Relaxed surfaces of SbFe2Ni9 (P-3m1)

Miller indices refer to the conventional cell with roughly a = 5.1 Å, c = 6.2 Å. A slab's termination, or an adsorbate's site, needn't be the most stable one. Unless it was free, the lattice is the bulk crystal's, which may come from another functional.

A (0001) slab (4 Fe, 18 Ni and 2 Sb atoms, net moment 24.2 μB), relaxed in r2SCAN with the first 8 atoms held:
24
Lattice="5.0681 0 0 -2.5341 4.3891 0 0 0 24.5789" pbc="T T F"
Sb 0 0 11.25
Ni 2.534 0 11.25
Ni -1.267 2.195 11.25
Ni 1.267 2.195 11.25
Fe 2.534 1.463 13.329
Ni 0 1.498 13.364
Ni -1.237 3.64 13.364
Ni 1.237 3.64 13.364
Ni 0 1.473 7.2
Fe 2.534 1.463 7.175
Ni -1.258 3.652 7.2
Ni 1.258 3.652 7.2
Ni 1.298 0.749 9.141
Ni 3.77 0.749 9.141
Fe 0 2.926 9.128
Ni 2.534 2.89 9.141
Ni 1.27 0.733 15.332
Ni 3.798 0.733 15.332
Fe 0 2.926 15.345
Ni 2.534 2.923 15.332
Ni -1.261 2.198 17.304
Ni 1.261 2.198 17.304
Ni 0 4.382 17.304
Sb 0 0 17.789

A (10-10) slab (12 Fe, 54 Ni and 6 Sb atoms, net moment 71.8 μB), relaxed in r2SCAN:
72
Lattice="5.0681 0 0 0 12.3783 0 0 0 27.4473" pbc="T T F"
Sb 0 0.047 6.966
Ni 2.534 0.098 7.331
Ni 1.27 2.121 8.037
Ni 3.798 2.121 8.037
Ni 1.285 8.317 8.051
Ni 3.783 8.317 8.051
Ni 0 10.327 8.631
Fe 2.534 10.325 8.6
Ni 0 4.118 8.695
Fe 2.534 4.127 8.68
Ni 1.243 6.177 9.229
Ni 3.825 6.177 9.229
Ni 1.235 12.359 9.35
Ni 3.834 12.359 9.35
Fe 0 2.082 10.091
Ni 2.534 2.113 10.084
Fe 0 8.258 10.054
Ni 2.534 8.318 10.062
Ni 1.236 4.077 10.804
Ni 3.832 4.077 10.804
Ni 1.231 10.272 10.798
Ni 3.837 10.272 10.798
Sb 2.534 6.195 11.445
Sb 2.534 -0.001 11.537
Ni 0 6.187 11.498
Ni 0 0.002 11.568
Ni 1.237 2.108 12.305
Ni 3.831 2.108 12.305
Ni 1.24 8.297 12.278
Ni 3.829 8.297 12.278
Fe 0 4.108 12.993
Ni 2.534 4.088 13.01
Fe 0 10.294 12.999
Ni 2.534 10.265 13.033
Ni 1.269 6.193 13.688
Ni 3.799 6.193 13.688
Ni 1.265 12.375 13.759
Ni 3.804 12.375 13.759
Ni 0 2.101 14.438
Ni 0 8.302 14.414
Fe 2.534 8.273 14.448
Fe 2.534 2.081 14.454
Ni 1.297 4.081 15.142
Ni 3.771 4.081 15.142
Ni 1.295 10.271 15.17
Ni 3.774 10.271 15.17
Ni 2.534 0.002 15.949
Sb 0 6.19 15.91
Ni 2.534 6.187 15.879
Sb 0 12.372 16.003
Ni 1.298 2.112 16.643
Ni 3.77 2.112 16.643
Ni 1.303 8.295 16.649
Ni 3.765 8.295 16.649
Ni 0 4.076 17.363
Fe 2.534 4.107 17.357
Ni 0 10.249 17.386
Fe 2.534 10.31 17.393
Ni 1.299 6.209 18.097
Ni 3.769 6.209 18.097
Ni 1.291 0.013 18.219
Ni 3.777 0.013 18.219
Fe 0 2.062 18.768
Ni 2.534 2.071 18.753
Fe 0 8.242 18.848
Ni 2.534 8.24 18.816
Ni 1.264 4.068 19.411
Ni 3.804 4.068 19.411
Ni 1.249 10.25 19.396
Ni 3.819 10.25 19.396
Ni 0 6.091 20.116
Sb 2.534 6.142 20.481

A (01-11) slab (12 Fe, 54 Ni and 6 Sb atoms, net moment 72.6 μB), relaxed in r2SCAN:
72
Lattice="5.0681 0 0 0 15.175 0 0 0 25.0207" pbc="T T F"
Ni 1.225 0.991 7.253
Ni 3.844 0.991 7.253
Fe 0 6.81 7.925
Ni 2.534 6.787 7.94
Ni 0 14.242 7.89
Fe 2.534 14.269 7.86
Ni 1.229 4.827 8.411
Ni 3.84 4.827 8.411
Ni 1.289 12.282 8.459
Ni 3.779 12.282 8.459
Sb 2.534 2.678 8.57
Sb 0 10.062 8.55
Ni 0 2.547 8.931
Ni 2.534 10.139 9.03
Ni 1.258 0.424 9.578
Ni 3.81 0.424 9.578
Ni 1.279 8.049 9.572
Ni 3.789 8.049 9.572
Ni 0 5.979 10.134
Fe 2.534 5.974 10.147
Ni 2.534 13.529 10.129
Fe 0 13.533 10.159
Ni 1.285 3.777 10.688
Ni 3.783 3.777 10.688
Ni 1.234 11.355 10.719
Ni 3.835 11.355 10.719
Fe 0 1.694 11.324
Ni 2.534 1.704 11.305
Ni 0 9.291 11.327
Fe 2.534 9.283 11.35
Ni 1.296 7.25 11.92
Ni 3.772 7.25 11.92
Ni 1.235 14.843 11.928
Ni 3.833 14.843 11.928
Sb 0 5.072 12.507
Ni 2.534 5.072 12.497
Ni 0 12.671 12.524
Sb 2.534 12.672 12.513
Ni 1.299 2.9 13.092
Ni 3.769 2.9 13.092
Ni 1.238 10.494 13.101
Ni 3.83 10.494 13.101
Ni 0 0.864 13.716
Fe 2.534 0.875 13.696
Fe 0 8.461 13.671
Ni 2.534 8.452 13.693
Ni 1.301 6.389 14.302
Ni 3.768 6.389 14.302
Ni 1.249 13.967 14.333
Ni 3.819 13.967 14.333
Ni 0 4.214 14.892
Fe 2.534 4.21 14.862
Fe 0 11.77 14.874
Ni 2.534 11.764 14.887
Ni 1.276 2.144 15.443
Ni 3.792 2.144 15.443
Ni 1.255 9.695 15.448
Ni 3.813 9.695 15.448
Ni 0 7.604 15.991
Ni 2.534 0.022 16.09
Sb 2.534 7.681 16.47
Sb 0 15.065 16.451
Ni 1.245 5.462 16.562
Ni 3.823 5.462 16.562
Ni 1.305 12.916 16.61
Ni 3.763 12.916 16.61
Ni 2.534 3.501 17.131
Fe 2.534 10.934 17.096
Ni 0 10.956 17.081
Fe 0 3.474 17.161
Ni 1.309 1.578 17.768
Ni 3.759 1.578 17.768
